Relaxed crystal structures

CdSiF6 (R-3), relaxed in r2SCAN:
{"group": "R-3", "cell": {"a": 4.993, "c": 13.627}, "sites": [["Cd", "3a", 0, 0, 0], ["Si", "3b", 0, 0, 0.5], ["F", "18f", 0.3343, 0.3901, 0.0949]]}
